Relaxed surfaces of Ga2STe2 (Cc)

Miller indices refer to the conventional cell with roughly a = 7.0 Å, b = 12.2 Å, c = 7.1 Å, beta = 108.8°. A slab's termination, or an adsorbate's site, needn't be the most stable one. Unless it was free, the lattice is the bulk crystal's, which may come from another functional.

A (010) slab (12 Ga, 6 S and 12 Te atoms), relaxed in r2SCAN+rVV10:
30
Lattice="6.9459 0 0 2.2852 6.7378 0 0 0 30.6893" pbc="T T F"
Te 2.63 4.095 6.962
S 4.943 0.807 7.462
Ga 9.106 6.435 7.752
Te 6.014 4.036 8.992
Ga 6.173 6.641 9.237
Ga 1.646 3.411 9.277
Te 1.431 0.764 9.552
Ga 4.638 3.4 11.184
S 2.557 4.184 11.174
Te 5.053 0.781 11.446
Te 6.201 4.141 13.2
Ga 3.489 0.013 13.442
S 1.414 0.814 13.452
Te 2.533 4.047 15.063
Ga 2.714 6.673 15.258
Ga 5.044 3.304 15.432
Te 4.863 0.678 15.627
Ga 1.159 3.382 17.248
S 6.029 4.183 17.237
Te 1.586 0.773 17.49
Te 2.722 4.15 19.243
Ga 0.023 0.031 19.505
S 4.887 0.815 19.516
Te 6.047 4.133 21.137
Ga 3.976 0.042 21.412
Ga 1.557 3.272 21.452
Te 1.399 0.667 21.698
Ga 4.491 3.066 22.938
S 2.613 4.175 23.227
Te 4.96 0.726 23.728

A (100) slab (16 Ga, 8 S and 16 Te atoms), relaxed in r2SCAN+rVV10 with the first 12 atoms held:
40
Lattice="7.1148 0 0 0 12.1375 0 0 0 28.2374" pbc="T T F"
Ga 1.322 1.112 13.29
Ga 4.88 11.026 13.29
Ga 4.819 3.124 13.708
Ga 1.262 9.014 13.708
Te 0.251 3.298 14.378
S 3.669 4.927 14.357
S 0.111 7.211 14.357
Te 3.809 8.839 14.378
Te 3.659 0.888 14.53
Te 0.102 11.249 14.53
Ga 3.764 4.957 16.579
Ga 0.207 7.18 16.579
Te 2.355 2.849 7.649
Te 5.912 9.288 7.649
S 6.128 5.113 7.993
S 2.57 7.025 7.993
Ga 1.386 5.056 8.371
Ga 4.943 7.082 8.371
Ga 2.477 2.622 10.222
Ga 6.034 9.515 10.222
Ga 5.932 4.845 10.304
Ga 2.374 7.293 10.304
S 1.191 1.035 11.044
S 4.749 11.103 11.044
Te 4.968 2.591 11.068
Te 1.411 9.547 11.068
Te 1.32 5.021 11.225
Te 4.877 7.116 11.225
Ga 0.315 2.939 17.068
Ga 3.873 9.198 17.068
S 6.079 1.185 17.492
S 2.522 10.953 17.492
Te 2.76 2.888 17.798
Te 6.132 5.141 17.779
Te 2.574 6.996 17.779
Te 6.318 9.249 17.798
Ga 6.584 0.45 19.489
Ga 3.027 11.687 19.489
Te 1.492 0.955 20.914
Te 5.049 11.183 20.914

A (110) slab (12 Ga, 6 S and 12 Te atoms), relaxed in r2SCAN+rVV10 with the first 15 atoms held:
30
Lattice="6.9922 0 0 1.135 7.0236 0 0 0 31.267" pbc="T T F"
Ga 5.636 5.162 11.587
Te 3.123 4.332 11.724
Te 4.097 0.571 12.571
Ga 6.609 1.34 12.913
Te 6.852 3.881 13.585
S 0.693 0.001 14.343
S 3.243 3.192 15.431
Ga 5.297 4.026 15.72
Te 5.236 6.615 16.226
Ga 6.681 0.26 16.311
Ga 2.186 3.46 17.371
Te 6.665 2.63 17.507
Te 1.783 5.892 18.354
Ga 4.294 6.662 18.696
Te 3.402 2.178 19.369
Te 3.121 5.753 7.495
S 4.281 1.907 8.616
Ga 4.579 4.089 8.715
S 6.619 4.945 9.581
Ga 1.913 5.766 9.769
Te 0.573 1.31 10.393
Ga 3.152 1.911 10.544
S 5.44 5.343 20.056
S 6.915 1.309 21.168
Ga 1.839 2.456 21.54
Ga 4.334 5.484 22.019
Te 1.787 4.945 22.103
Ga 5.488 2.109 22.601
Te 3.273 0.888 23.198
Te 5.631 4.225 23.935

A (021) slab (12 Ga, 6 S and 12 Te atoms), relaxed in r2SCAN+rVV10 with the first 10 atoms held:
30
Lattice="6.9459 0 0 -1.1878 9.0679 0 0 0 27.2618" pbc="T T F"
Te 3.716 7.968 11.639
Ga -0.716 7.653 12.398
S 2.598 4.479 12.591
S 1.456 0.447 13.148
Ga 4.672 3.861 13.106
Ga 2.342 8.938 13.709
Te 6.046 5.818 14.286
Ga 1.614 5.031 14.52
Te 5.095 1.771 14.688
Te 2.765 7.147 15.622
Te 0.33 4.174 6.915
S 6.055 0.365 8.086
Ga 2.452 3.867 8.218
S 3.888 5.492 8.317
Ga 5.897 4.785 9.026
Ga -0.17 8.971 9.014
Te 2.61 1.801 9.819
Ga 5.119 0.962 10.058
Te 0.473 6.753 10.123
Te 6.227 3.126 11.06
Te 1.427 3.036 16.176
Ga 3.916 2.754 16.942
S -0.873 8.4 16.915
S 5.004 4.588 17.533
Ga 1.185 7.862 17.68
Ga 0.118 4.087 18.339
Ga 6.381 0.525 18.508
Te 3.792 0.821 18.759
Te 1.367 6.043 19.454
Te 0.425 2.177 20.113
